Relaxed structures from a DFT study of these cases:
- tetrakis(dimethylamido)hafnium adsorbed on a full inhibitor layer of (dimethylamino)trimethylsilane (bound by SiMe3(NMe2) + H* → SiC3H9* + C2H7N; 3.4 per nm²) on amorphous InGaZnO4 with 6.9 OH per nm²
- the reaction O-H* + Hf(NMe2)4 → O-Hf(NMe2)3* + HNMe2 (Hf(NMe2)4 = tetrakis(dimethylamido)hafnium) at a full inhibitor layer of (dimethylamino)trimethylsilane (bound by SiMe3(NMe2) + H* → SiC3H9* + C2H7N; 3.4 per nm²) on amorphous InGaZnO4 with 6.9 OH per nm²
- the reaction O-[C3H9Si]* + Hf(NMe2)4 → O-Hf(NMe2)3* + [C3H9Si]NMe2 (Hf(NMe2)4 = tetrakis(dimethylamido)hafnium) at a full inhibitor layer of (dimethylamino)trimethylsilane (bound by SiMe3(NMe2) + H* → SiC3H9* + C2H7N; 3.4 per nm²) on amorphous InGaZnO4 with 6.9 OH per nm²
- tetrakis(dimethylamido)hafnium adsorbed on a full inhibitor layer of (dimethylamino)trimethylsilane (bound by SiMe3(NMe2) + H* → SiC3H9* + C2H7N; 3.4 per nm²), less one molecule per cell, on amorphous InGaZnO4 with 6.9 OH per nm²
- the reaction O-H* + Hf(NMe2)4 → O-Hf(NMe2)3* + HNMe2 (Hf(NMe2)4 = tetrakis(dimethylamido)hafnium) at a full inhibitor layer of (dimethylamino)trimethylsilane (bound by SiMe3(NMe2) + H* → SiC3H9* + C2H7N; 3.4 per nm²), less one molecule per cell, on amorphous InGaZnO4 with 6.9 OH per nm²
- the reaction O-[C3H9Si]* + Hf(NMe2)4 → O-Hf(NMe2)3* + [C3H9Si]NMe2 (Hf(NMe2)4 = tetrakis(dimethylamido)hafnium) at a full inhibitor layer of (dimethylamino)trimethylsilane (bound by SiMe3(NMe2) + H* → SiC3H9* + C2H7N; 3.4 per nm²), less one molecule per cell, on amorphous InGaZnO4 with 6.9 OH per nm²

They can include metastable forms and reference structures, such as a clean host or a free molecule. Learned potentials proposed many of the starting structures, and made any amorphous part.

A slab (C17Ga12H62HfIn12N4O55Si3Zn12), relaxed in r2SCAN+rVV10 with the first 49 atoms held:
178
Lattice="10.829 0 0 0.3179 10.7511 0 0 0 35" pbc="T T F"
H 6.159 1.301 6.038
H 9.985 6.903 6
O 6.706 1.677 6.732
H 1.831 8.44 6.737
O 10.09 6.826 6.95
O 8.868 9.608 7.05
H 6.772 5.285 7.134
O 2.513 8.651 7.381
H 3.297 10.146 7.561
Zn 3.717 7.121 7.902
Zn 6.086 3.032 8.03
O 6.423 4.947 7.963
O 2.601 5.678 8.016
In 7.698 0.346 8.124
Zn 0.766 6.134 8.088
Ga 9.493 8.29 8.071
O 3.888 10.652 8.162
O 5.386 7.717 8.442
O 4.489 2.702 9.114
O 0.259 7.92 9.051
O 1.716 3.176 9.243
Zn 1.709 9.127 9.236
Ga 4.83 9.322 9.173
O 7.258 2.042 9.269
In 2.622 1.39 9.402
H 9.552 5.044 9.396
O 10.501 5.272 9.447
O 6.345 10.305 9.376
O 8.415 7.617 9.45
In 3.377 4.463 9.578
In 6.727 6.307 9.645
O 9.246 10.389 9.787
O 0.994 0.127 9.881
O 3.435 8.629 10.243
In 5.629 1.426 10.6
O 8.09 4.944 10.619
O 4.987 5.459 10.582
Ga 10.218 0.599 10.681
O 9.913 2.411 10.734
Zn 8.079 2.971 10.749
In 10.23 7.105 10.838
In 7.68 9.351 10.783
In 0.573 3.853 10.89
O 3.678 0.929 11.12
O 2.184 5.177 11.183
Zn 4.381 7.154 11.381
O 6.287 7.765 11.385
O 6.467 2.804 11.964
Zn 2.419 8.977 11.968
O 0.561 8.529 11.865
O 6.571 0.088 11.96
O 10.406 5.52 12.205
Zn 5.686 4.596 12.285
O 1.547 2.39 12.358
Ga 8.676 4.971 12.438
O 8.775 8.333 12.372
O 10.039 0.398 12.539
Ga 2.927 1.224 12.79
O 3.262 7.347 12.884
Ga 10.233 9.38 13.02
O 8.916 3.289 13.189
O 7.16 5.717 13.193
Ga 7.143 7.575 13.166
In 2.253 5.426 13.264
O 2.874 10.224 13.338
In 6.473 1.277 13.58
O 4.21 4.622 13.607
In 10.799 2.219 13.735
O 4.365 1.65 13.903
O 5.872 8.625 14.075
Zn 4.007 8.613 14.163
O 1.131 6.653 14.603
Ga 4.633 3.27 14.737
O 0.967 4.045 14.651
O 10.66 9.691 14.791
O 7.304 0.054 15.026
O 6.49 2.982 14.979
Ga 8.283 3.371 14.951
O 8.142 7.817 15.028
Zn 1.739 10.265 14.981
O 1.371 1.363 15.149
H 1.673 7.342 15.05
O 9.525 2.146 15.526
O 9.055 4.934 15.45
Ga 6.931 9.19 15.497
O 2.652 8.645 15.591
Ga 10.975 5.415 15.66
Zn 9.055 0.368 15.787
H 4.938 5.854 15.957
Ga 8.39 6.436 16.235
Zn 10.194 8.511 16.168
H 3.852 0.235 16.266
O 3.675 3.287 16.329
H 2.923 8.568 16.511
In 1.517 2.794 16.616
O 10.149 6.786 16.73
H 3.904 4.059 16.864
C 4.623 6.209 16.949
H 4.608 7.299 16.88
H 3.6 5.875 17.131
O 6.224 8.925 17.119
H 5.982 1.155 17.164
O 1.004 4.792 17.249
C 3.549 0.038 17.307
O 9.432 9.894 17.279
H 2.462 0.106 17.386
H 6.234 3.437 17.482
H 6.678 8.154 17.499
O 7.317 6.444 17.646
H 4.207 9.79 17.57
H 1.15 8.047 17.764
H 3.929 1.918 17.86
H 8.028 1.8 17.978
C 5.616 0.897 18.168
N 4.157 0.999 18.232
Si 5.936 5.788 18.231
H 2.73 7.391 18.255
C 6.127 3.967 18.431
H 6.235 10.628 18.359
H 9.709 1.985 18.491
O 1.687 2.094 18.515
C 1.662 7.406 18.48
C 8.752 1.513 18.74
Si 0.998 5.664 18.684
H 6.058 1.564 18.893
Si 9.364 10.421 18.853
H 5.291 3.53 18.989
H 7.027 3.775 19.021
H 1.007 10.298 19.03
H 9.484 6.39 19.118
H 3.185 4.629 19.337
H 9.688 4.666 19.414
C 10.164 5.644 19.524
H 1.578 7.893 19.453
H 7.095 9.552 19.617
H 4.739 9.691 19.568
H 8.417 1.927 19.694
C 10.985 10.184 19.703
C 2.258 4.93 19.835
H 8.393 8.373 19.759
C 5.723 6.553 19.903
H 5.854 7.632 19.862
C 8.146 9.434 19.863
H 3.701 8.38 20.133
Hf 2.672 1.504 20.162
H 11.058 9.211 20.186
H 10.594 2.757 20.391
H 1.872 4.072 20.386
H 4.768 6.334 20.378
C 4.148 9.344 20.415
H 10.779 0.188 20.485
H 6.515 6.154 20.544
H 2.526 5.694 20.572
H 10.288 5.825 20.596
H 5.451 0.546 20.8
N 3.143 10.295 20.81
H 8.281 9.693 20.918
H 6.455 1.976 21.087
N 4.366 2.343 21.058
H 4.851 9.127 21.238
C 5.499 1.487 21.345
C 10.846 2.68 21.447
H 5.376 4.148 21.504
N 1.346 2.143 21.604
H 1.992 8.756 21.697
C 4.506 3.556 21.831
H 3.622 4.183 21.76
H 10.085 2.05 21.938
H 10.758 3.683 21.896
C 2.427 9.74 21.942
H 1.618 10.391 22.264
H 5.554 1.243 22.419
H 3.101 9.575 22.799
H 4.669 3.329 22.897
C 1.73 2.127 23.002
H 2.722 1.688 23.129
H 1.751 3.142 23.427
H 1.023 1.541 23.609

A slab (C15Ga12H55HfIn12N3O55Si3Zn12), relaxed in r2SCAN+rVV10 with the first 49 atoms held:
168
Lattice="10.829 0 0 0.3179 10.7511 0 0 0 35" pbc="T T F"
H 6.159 1.301 6.038
H 9.985 6.903 6
O 6.706 1.677 6.732
H 1.831 8.44 6.737
O 10.09 6.826 6.95
O 8.868 9.608 7.05
H 6.772 5.285 7.134
O 2.513 8.651 7.381
H 3.297 10.146 7.561
Zn 3.717 7.121 7.902
Zn 6.086 3.032 8.03
O 6.423 4.947 7.963
O 2.601 5.678 8.016
In 7.698 0.346 8.124
Zn 0.766 6.134 8.088
Ga 9.493 8.29 8.071
O 3.888 10.652 8.162
O 5.386 7.717 8.442
O 4.489 2.702 9.114
O 0.259 7.92 9.051
O 1.716 3.176 9.243
Zn 1.709 9.127 9.236
Ga 4.83 9.322 9.173
O 7.258 2.042 9.269
In 2.622 1.39 9.402
H 9.552 5.044 9.396
O 10.501 5.272 9.447
O 6.345 10.305 9.376
O 8.415 7.617 9.45
In 3.377 4.463 9.578
In 6.727 6.307 9.645
O 9.246 10.389 9.787
O 0.994 0.127 9.881
O 3.435 8.629 10.243
In 5.629 1.426 10.6
O 8.09 4.944 10.619
O 4.987 5.459 10.582
Ga 10.218 0.599 10.681
O 9.913 2.411 10.734
Zn 8.079 2.971 10.749
In 10.23 7.105 10.838
In 7.68 9.351 10.783
In 0.573 3.853 10.89
O 3.678 0.929 11.12
O 2.184 5.177 11.183
Zn 4.381 7.154 11.381
O 6.287 7.765 11.385
O 6.467 2.804 11.964
Zn 2.419 8.977 11.968
O 6.607 0.105 11.948
O 0.563 8.515 11.874
O 10.403 5.529 12.217
O 1.541 2.391 12.331
Zn 5.673 4.589 12.29
Ga 8.67 4.976 12.441
O 8.78 8.326 12.384
O 10.029 0.385 12.538
Ga 2.92 1.225 12.794
O 3.264 7.344 12.897
Ga 10.243 9.37 13.035
O 8.911 3.294 13.193
O 7.154 5.723 13.194
Ga 7.143 7.577 13.153
In 2.247 5.439 13.28
O 2.872 10.221 13.317
In 6.497 1.276 13.578
O 4.194 4.601 13.611
In 10.777 2.205 13.688
O 4.39 1.645 13.861
O 5.887 8.678 13.972
Zn 4.024 8.632 14.158
O 0.952 4.068 14.629
Ga 4.645 3.252 14.733
O 1.196 6.648 14.739
O 10.697 9.652 14.804
O 7.36 0.066 15.026
O 1.385 1.354 15.036
O 6.498 2.972 14.979
Ga 8.289 3.367 14.963
Zn 1.772 10.251 14.996
O 8.095 7.861 15.096
H 1.76 7.283 15.219
O 8.996 4.966 15.448
Ga 6.868 9.24 15.443
O 9.547 2.149 15.522
Ga 10.917 5.388 15.688
O 2.831 8.79 15.709
Zn 9.106 0.358 15.811
H 4.732 5.867 15.896
Zn 10.221 8.486 16.199
O 3.668 3.221 16.299
Ga 8.317 6.457 16.28
In 1.549 2.764 16.502
H 3.36 8.994 16.493
O 10.091 6.765 16.774
C 4.415 6.108 16.919
H 4.215 7.178 16.943
O 5.756 9.208 16.857
H 4.17 3.002 17.093
H 3.481 5.581 17.111
O 0.773 4.594 17.282
O 9.616 9.931 17.329
H 6.296 3.402 17.369
H 1.755 7.318 17.379
H 6.028 8.476 17.424
O 7.114 6.503 17.585
H 7.964 1.721 18.11
Si 5.777 5.732 18.137
O 1.778 1.905 18.323
C 6.088 3.906 18.318
H 3.959 10.612 18.259
C 1.533 7.14 18.43
H 3.465 8.933 18.523
H 9.662 1.941 18.568
Si 0.774 5.458 18.721
C 8.726 1.446 18.846
H 5.247 3.407 18.82
H 0.894 7.951 18.778
H 6.828 9.871 18.84
Si 9.248 10.344 18.894
H 6.958 3.75 18.961
H 2.481 7.207 18.965
C 3.884 9.823 19.016
H 9.289 6.301 19.166
H 9.385 4.546 19.301
H 7.744 8.429 19.289
H 4.91 9.572 19.312
C 7.675 9.513 19.424
H 2.869 4.303 19.497
C 9.914 5.48 19.516
H 5.375 0.854 19.753
H 8.398 1.842 19.809
C 5.409 6.435 19.822
H 5.288 7.519 19.794
H 0.754 9.997 19.762
C 1.93 4.648 19.938
Hf 2.326 1.472 20.13
C 10.559 9.815 20.099
N 3.087 10.246 20.14
H 4.5 6.006 20.248
H 10.46 8.752 20.335
H 1.46 3.827 20.485
H 6.234 6.215 20.506
H 7.474 9.707 20.482
H 6.248 2.137 20.585
H 10.011 5.554 20.603
C 5.376 1.471 20.653
H 2.185 5.397 20.696
N 4.148 2.227 20.783
H 10.195 2.785 20.797
H 2.594 8.309 20.833
H 10.425 10.366 21.035
C 3.025 9.256 21.189
H 5.549 0.804 21.515
N 1.012 1.818 21.65
H 5.05 3.973 21.577
H 4.023 9.025 21.592
C 10.547 2.439 21.768
C 4.291 3.216 21.832
H 3.352 3.737 22.022
H 2.398 9.605 22.01
H 9.79 1.746 22.17
H 10.576 3.307 22.446
H 2.548 1.01 22.849
H 4.611 2.755 22.782
C 1.533 1.416 22.943
H 0.91 0.641 23.416
H 1.59 2.267 23.639

A slab (C9Ga12H38In12O55Si3Zn12), relaxed in r2SCAN+rVV10 with the first 49 atoms held:
141
Lattice="10.829 0 0 0.3179 10.7511 0 0 0 30" pbc="T T F"
H 6.159 1.301 6.038
H 9.985 6.903 6
O 6.706 1.677 6.732
H 1.831 8.44 6.737
O 10.09 6.826 6.95
O 8.868 9.608 7.05
H 6.772 5.285 7.134
O 2.513 8.651 7.381
H 3.297 10.146 7.561
Zn 3.717 7.121 7.902
Zn 6.086 3.032 8.03
O 6.423 4.947 7.963
O 2.601 5.678 8.016
In 7.698 0.346 8.124
Zn 0.766 6.134 8.088
Ga 9.493 8.29 8.071
O 3.888 10.652 8.162
O 5.386 7.717 8.442
O 4.489 2.702 9.114
O 0.259 7.92 9.051
O 1.716 3.176 9.243
Zn 1.709 9.127 9.236
Ga 4.83 9.322 9.173
O 7.258 2.042 9.269
In 2.622 1.39 9.402
H 9.552 5.044 9.396
O 10.501 5.272 9.447
O 6.345 10.305 9.376
O 8.415 7.617 9.45
In 3.377 4.463 9.578
In 6.727 6.307 9.645
O 9.246 10.389 9.787
O 0.994 0.127 9.881
O 3.435 8.629 10.243
In 5.629 1.426 10.6
O 8.09 4.944 10.619
O 4.987 5.459 10.582
Ga 10.218 0.599 10.681
O 9.913 2.411 10.734
Zn 8.079 2.971 10.749
In 10.23 7.105 10.838
In 7.68 9.351 10.783
In 0.573 3.853 10.89
O 3.678 0.929 11.12
O 2.184 5.177 11.183
Zn 4.381 7.154 11.381
O 6.287 7.765 11.385
O 6.467 2.804 11.964
Zn 2.419 8.977 11.968
O 0.559 8.509 11.882
O 6.594 0.08 11.966
O 1.54 2.359 12.115
O 10.396 5.537 12.211
Zn 5.673 4.572 12.286
Ga 8.676 4.977 12.441
O 9.96 0.349 12.523
O 8.759 8.316 12.467
Ga 2.896 1.188 12.863
O 3.308 7.319 12.907
Ga 7.098 7.542 13.074
Ga 10.272 9.344 13.085
O 8.902 3.297 13.205
O 7.178 5.716 13.217
In 2.315 5.428 13.28
O 3.043 10.108 13.323
In 10.755 2.184 13.446
In 6.568 1.268 13.592
O 4.256 4.578 13.644
O 4.468 1.627 13.864
O 6.006 8.465 14.198
Zn 4.093 8.616 14.17
O 1.63 1.346 14.454
O 0.953 4.064 14.523
Ga 4.729 3.214 14.751
O 10.79 9.617 14.83
O 1.374 6.569 14.852
O 7.455 0.028 15.036
O 6.606 2.95 15.024
Ga 8.413 3.376 15.016
Zn 1.883 10.306 15.183
H 1.886 7.276 15.301
O 9.743 2.126 15.459
O 9.122 4.977 15.522
Ga 6.947 9.232 15.603
Zn 9.234 0.318 15.741
O 8.281 7.975 15.73
O 2.893 8.712 15.742
Ga 0.227 5.353 15.755
H 5.127 5.735 15.835
In 1.49 2.582 16.095
O 3.623 3.093 16.254
Zn 10.255 8.46 16.282
H 3.419 8.855 16.54
Ga 8.528 6.375 16.6
C 4.795 6.097 16.816
H 4.877 7.188 16.79
H 3.819 3.748 16.933
H 3.728 5.87 16.917
O 10.351 6.698 16.939
O 5.701 9.432 16.913
O 1.444 0.694 17.018
O 0.92 4.272 17.223
H 5.58 10.355 17.155
O 9.97 10.075 17.379
H 0.66 0.433 17.519
H 6.196 3.142 17.611
O 7.427 5.904 17.898
Si 5.881 5.525 18.234
H 6.942 0.58 18.307
H 8.238 1.767 18.411
C 5.849 3.676 18.5
H 4.89 3.246 18.793
H 2.357 6.494 18.761
C 7.824 0.871 18.883
Si 0.867 4.511 18.882
H 7.709 8.424 18.851
Si 9.388 10.238 18.918
H 2.021 2.285 19.121
H 9.225 4.83 19.057
H 0.693 6.968 19.097
H 6.555 3.45 19.304
C 1.457 6.223 19.319
H 9.692 3.152 19.365
H 9.258 7.801 19.424
C 9.981 4.194 19.523
C 8.579 8.657 19.471
C 2.046 3.259 19.62
H 3.075 3.623 19.594
H 5.306 7.485 19.626
H 0.125 0.876 19.78
C 5.366 6.407 19.793
H 7.484 1.155 19.882
H 0.77 9.908 19.998
C 10.816 10.67 20.044
H 4.391 6.067 20.151
H 1.703 6.275 20.384
H 8.227 8.74 20.503
H 9.948 4.379 20.601
H 6.095 6.23 20.587
H 1.799 3.087 20.672
H 10.485 10.743 21.084

A slab (C17Ga12H62HfIn12N4O55Si3Zn12), relaxed in r2SCAN+rVV10 with the first 49 atoms held:
178
Lattice="10.829 0 0 0.3179 10.7511 0 0 0 35" pbc="T T F"
H 6.159 1.301 6.038
H 9.985 6.903 6
O 6.706 1.677 6.732
H 1.831 8.44 6.737
O 10.09 6.826 6.95
O 8.868 9.608 7.05
H 6.772 5.285 7.134
O 2.513 8.651 7.381
H 3.297 10.146 7.561
Zn 3.717 7.121 7.902
Zn 6.086 3.032 8.03
O 6.423 4.947 7.963
O 2.601 5.678 8.016
In 7.698 0.346 8.124
Zn 0.766 6.134 8.088
Ga 9.493 8.29 8.071
O 3.888 10.652 8.162
O 5.386 7.717 8.442
O 4.489 2.702 9.114
O 0.259 7.92 9.051
O 1.716 3.176 9.243
Zn 1.709 9.127 9.236
Ga 4.83 9.322 9.173
O 7.258 2.042 9.269
In 2.622 1.39 9.402
H 9.552 5.044 9.396
O 10.501 5.272 9.447
O 6.345 10.305 9.376
O 8.415 7.617 9.45
In 3.377 4.463 9.578
In 6.727 6.307 9.645
O 9.246 10.389 9.787
O 0.994 0.127 9.881
O 3.435 8.629 10.243
In 5.629 1.426 10.6
O 8.09 4.944 10.619
O 4.987 5.459 10.582
Ga 10.218 0.599 10.681
O 9.913 2.411 10.734
Zn 8.079 2.971 10.749
In 10.23 7.105 10.838
In 7.68 9.351 10.783
In 0.573 3.853 10.89
O 3.678 0.929 11.12
O 2.184 5.177 11.183
Zn 4.381 7.154 11.381
O 6.287 7.765 11.385
O 6.467 2.804 11.964
Zn 2.419 8.977 11.968
O 0.557 8.525 11.866
O 6.59 0.074 11.97
O 1.537 2.363 12.098
O 10.39 5.543 12.202
Zn 5.664 4.561 12.299
Ga 8.665 4.992 12.429
O 9.928 0.347 12.522
O 8.756 8.298 12.479
Ga 2.894 1.171 12.858
O 3.32 7.313 12.907
Ga 7.085 7.53 13.063
Ga 10.268 9.335 13.081
O 7.171 5.712 13.215
O 8.9 3.395 13.314
In 2.312 5.42 13.272
O 3.113 10.077 13.315
In 10.719 2.213 13.404
In 6.571 1.213 13.631
O 4.252 4.576 13.673
O 4.479 1.624 13.837
Zn 4.151 8.579 14.174
O 6.073 8.356 14.314
O 1.576 1.272 14.375
O 0.889 4.054 14.488
Ga 4.745 3.2 14.748
O 1.356 6.526 14.807
O 10.785 9.558 14.829
O 6.621 2.904 15.037
O 7.806 10.613 14.995
Ga 8.42 3.452 15.137
Zn 1.928 10.239 15.159
H 1.852 7.24 15.26
O 9.77 2.137 15.422
Zn 9.265 0.317 15.593
O 2.935 8.649 15.723
Ga 0.205 5.337 15.777
Ga 6.969 9.126 15.754
In 1.429 2.502 16.006
O 9.05 4.963 16
O 3.601 3.078 16.232
O 8.246 7.943 16.366
Zn 10.207 8.546 16.393
H 3.482 8.829 16.502
O 5.54 9.522 16.812
H 3.994 2.521 16.915
O 1.505 0.622 16.957
H 7.268 1.412 17.033
O 10.609 6.773 16.959
H 3.341 5.719 17.052
O 0.85 4.119 17.173
Ga 8.807 6.404 17.31
H 0.684 0.341 17.396
O 10.062 10.301 17.363
H 2.055 6.764 17.649
H 8.456 2.568 17.688
H 5.769 9.796 17.704
C 7.861 1.678 17.913
H 4.959 4.741 17.91
C 2.764 5.987 17.942
H 6.712 4.682 18.078
Si 1.744 4.537 18.515
Si 8.901 0.277 18.585
H 2.292 2.082 18.631
C 5.768 4.464 18.583
H 5.662 7.372 18.601
H 7.594 9.183 18.586
H 7.154 1.952 18.696
H 5.73 3.386 18.735
H 3.441 6.426 18.67
H 10.809 8.008 18.865
C 2.627 2.995 19.137
H 3.711 3.042 19.06
O 8.521 6.328 19.09
C 8.067 9.804 19.349
H 10.712 1.775 19.368
H 10.688 5.747 19.361
H 8.122 3.962 19.665
C 5.625 7.273 19.689
H 1.494 7.637 19.687
C 10.056 1.038 19.841
C 0.49 4.974 19.795
C 0.55 8.2 19.772
H 0.83 9.262 19.789
H 10.711 4.083 19.968
H 4.701 7.741 20.041
H 8.617 9.128 20.002
H 7.291 10.276 19.958
H 6.459 7.846 20.089
H 2.385 2.86 20.194
Si 5.667 5.462 20.161
H 10.683 0.311 20.357
H 9.469 1.561 20.603
H 7.131 2.885 20.681
C 7.769 3.779 20.676
H 0.903 5.321 20.742
H 3.235 5.433 20.652
N 10.644 7.803 20.946
Hf 8.946 6.627 21.078
N 7.057 4.956 21.212
C 4.131 5.115 21.184
H 8.623 3.568 21.321
H 4.008 4.067 21.459
H 10.586 3.772 21.959
H 4.161 5.697 22.109
H 1.54 7.366 22.097
C 0.651 8.021 22.111
N 7.865 8.074 22.109
H 1.022 9.058 22.145
H 9.413 9.505 22.132
H 5.976 7.138 22.265
H 5.939 8.887 22.401
H 7.787 10.172 22.355
H 6.012 3.741 22.628
C 6.7 4.594 22.602
C 8.444 9.319 22.587
N 9.646 5.514 22.725
C 6.528 7.99 22.652
C 10.406 4.295 22.896
H 10.944 7.831 23.039
H 7.615 4.323 23.126
H 6.244 5.424 23.134
H 0.563 4.491 23.353
H 9.891 3.589 23.573
H 8.569 9.313 23.683
H 6.535 7.912 23.752
H 8.854 6.987 24.023
C 9.421 6.058 24.057
H 10.374 6.258 24.575
H 8.87 5.348 24.697

A slab (C12Ga12H47HfIn12N3O55Si2Zn12), relaxed in r2SCAN+rVV10 with the first 49 atoms held:
156
Lattice="10.829 0 0 0.3179 10.7511 0 0 0 35" pbc="T T F"
H 6.159 1.301 6.038
H 9.985 6.903 6
O 6.706 1.677 6.732
H 1.831 8.44 6.737
O 10.09 6.826 6.95
O 8.868 9.608 7.05
H 6.772 5.285 7.134
O 2.513 8.651 7.381
H 3.297 10.146 7.561
Zn 3.717 7.121 7.902
Zn 6.086 3.032 8.03
O 6.423 4.947 7.963
O 2.601 5.678 8.016
In 7.698 0.346 8.124
Zn 0.766 6.134 8.088
Ga 9.493 8.29 8.071
O 3.888 10.652 8.162
O 5.386 7.717 8.442
O 4.489 2.702 9.114
O 0.259 7.92 9.051
O 1.716 3.176 9.243
Zn 1.709 9.127 9.236
Ga 4.83 9.322 9.173
O 7.258 2.042 9.269
In 2.622 1.39 9.402
H 9.552 5.044 9.396
O 10.501 5.272 9.447
O 6.345 10.305 9.376
O 8.415 7.617 9.45
In 3.377 4.463 9.578
In 6.727 6.307 9.645
O 9.246 10.389 9.787
O 0.994 0.127 9.881
O 3.435 8.629 10.243
In 5.629 1.426 10.6
O 8.09 4.944 10.619
O 4.987 5.459 10.582
Ga 10.218 0.599 10.681
O 9.913 2.411 10.734
Zn 8.079 2.971 10.749
In 10.23 7.105 10.838
In 7.68 9.351 10.783
In 0.573 3.853 10.89
O 3.678 0.929 11.12
O 2.184 5.177 11.183
Zn 4.381 7.154 11.381
O 6.287 7.765 11.385
O 6.467 2.804 11.964
Zn 2.419 8.977 11.968
O 0.561 8.505 11.886
O 6.59 0.078 11.964
O 1.543 2.364 12.108
O 10.397 5.541 12.211
Zn 5.663 4.57 12.293
Ga 8.675 4.983 12.433
O 9.96 0.338 12.525
O 8.76 8.307 12.475
Ga 2.903 1.185 12.861
O 3.305 7.317 12.905
Ga 7.096 7.528 13.063
Ga 10.277 9.331 13.096
O 8.903 3.327 13.229
O 7.177 5.706 13.216
In 2.302 5.437 13.286
O 3.075 10.097 13.318
In 10.749 2.189 13.426
In 6.572 1.262 13.594
O 4.254 4.597 13.671
O 4.477 1.646 13.849
O 6.027 8.418 14.223
Zn 4.114 8.602 14.168
O 1.623 1.316 14.421
O 0.951 4.073 14.521
Ga 4.75 3.23 14.752
O 10.803 9.579 14.847
O 1.373 6.56 14.878
O 6.618 2.927 15.044
Ga 8.422 3.393 15.044
O 7.807 10.739 14.99
Zn 1.918 10.274 15.174
H 1.884 7.265 15.33
O 9.769 2.126 15.414
Ga 6.958 9.221 15.609
Zn 9.272 0.312 15.657
O 9.098 4.974 15.667
O 2.931 8.682 15.748
Ga 0.227 5.353 15.801
O 8.281 7.982 15.904
In 1.518 2.566 16.045
O 3.661 3.138 16.283
Zn 10.23 8.497 16.371
H 3.491 8.866 16.516
Ga 8.562 6.379 16.787
O 5.596 9.545 16.77
O 1.498 0.673 16.986
H 4.07 2.595 16.967
O 10.411 6.718 17.006
O 0.872 4.176 17.208
O 9.96 10.185 17.389
H 5.756 10.287 17.359
H 0.7 0.414 17.469
H 7.381 1.604 17.542
H 8.954 2.372 17.781
O 7.536 6.073 18.202
C 8.205 1.731 18.256
H 3 5.988 18.553
H 7.343 9.263 18.6
Si 8.947 0.078 18.744
H 1.452 6.835 18.701
Si 1.172 4.381 18.838
H 5.286 8.185 18.775
H 2.001 2.012 19.012
H 3.328 3.177 19.031
H 7.816 2.281 19.118
C 2.042 6.001 19.083
H 9.614 4.82 19.233
C 2.308 2.996 19.375
C 7.911 9.733 19.408
H 0.163 1.093 19.748
H 10.035 3.189 19.734
H 5.109 4.208 19.652
C 10.38 4.223 19.735
H 3.77 7.995 19.663
H 10.192 7.129 19.822
C 4.853 8.138 19.776
C 10.277 0.318 20.033
H 5.774 2.591 19.955
H 8.288 8.933 20.05
H 7.205 10.316 20.007
Hf 7.174 6.075 20.106
H 2.257 6.18 20.139
H 0.33 10.145 20.18
H 4.999 9.123 20.25
C 5.599 3.582 20.407
H 2.344 2.945 20.467
N 5.447 7.07 20.555
H 10.441 4.553 20.773
N 6.816 4.21 20.867
C 10.008 7.268 20.891
H 9.85 0.605 20.998
H 10.146 8.335 21.123
H 4.872 3.439 21.224
N 8.685 6.822 21.257
H 10.791 6.723 21.44
H 7.797 2.441 21.494
H 3.71 6.781 21.725
C 4.795 6.926 21.84
C 7.488 3.43 21.874
H 8.385 3.945 22.223
H 5.186 6.058 22.379
H 4.931 7.813 22.479
C 8.403 7.105 22.65
H 6.84 3.244 22.746
H 7.404 6.757 22.93
H 8.452 8.183 22.868
H 9.123 6.602 23.314
